Relaxed structures: antimonene on BiTeCl

In the stack, the two sheets are strained by up to about 3% to share a cell.

The stack (Bi12Cl12Sb26Te12), relaxed in r2SCAN+rVV10:
62
Lattice="14.6974 0 0 -7.3487 12.7283 0 0 0 22.5435" pbc="T T F"
Te 4.902 0.004 6.996
Te 1.223 2.125 6.996
Te 8.571 2.121 6.997
Te 4.901 4.248 6.997
Te 12.246 4.242 6.997
Te 1.226 6.365 7
Te 8.578 6.36 6.996
Te -2.446 8.483 6.998
Te 4.898 8.482 6.997
Te -6.123 10.606 6.994
Te 1.222 10.607 6.999
Te 4.894 12.727 6.996
Bi -0.001 0.002 8.752
Bi 7.35 0 8.771
Bi 3.679 2.123 8.76
Bi 11.021 2.124 8.767
Bi 0.001 4.247 8.766
Bi 7.349 4.242 8.771
Bi 3.674 6.364 8.772
Bi 11.023 6.361 8.77
Bi 0.001 8.484 8.772
Bi 7.346 8.482 8.758
Bi -3.671 10.603 8.756
Bi 3.67 10.608 8.763
Cl 2.446 0.018 10.361
Cl 6.117 2.138 10.408
Cl 13.447 2.114 10.382
Cl 2.429 4.25 10.4
Cl 9.799 4.237 10.413
Cl -1.221 6.369 10.411
Cl 6.138 6.356 10.405
Cl -4.875 8.494 10.381
Cl 2.451 8.477 10.409
Cl -1.216 10.62 10.4
Cl 6.13 10.582 10.367
Cl 2.447 12.713 10.404
Sb 6.53 0.484 13.901
Sb 10.494 1.484 13.905
Sb -0.237 2.459 13.925
Sb 3.708 3.425 13.909
Sb 7.654 4.413 13.894
Sb -3.08 5.394 13.897
Sb 0.88 6.372 13.896
Sb 4.823 7.359 13.905
Sb 8.771 8.331 13.925
Sb -1.958 9.297 13.909
Sb 2.004 10.292 13.901
Sb 5.961 11.281 13.938
Sb -4.776 12.233 13.945
Sb 4.28 1.149 15.548
Sb 8.223 2.13 15.525
Sb 12.185 3.115 15.538
Sb 1.454 4.098 15.543
Sb 5.399 5.069 15.531
Sb 9.353 6.035 15.533
Sb -1.381 7.016 15.534
Sb 2.564 8.007 15.535
Sb -0.257 10.933 15.535
Sb 3.687 11.927 15.546
Sb 0.312 0.178 15.568
Sb 6.514 8.981 15.555
Sb -4.211 9.943 15.559
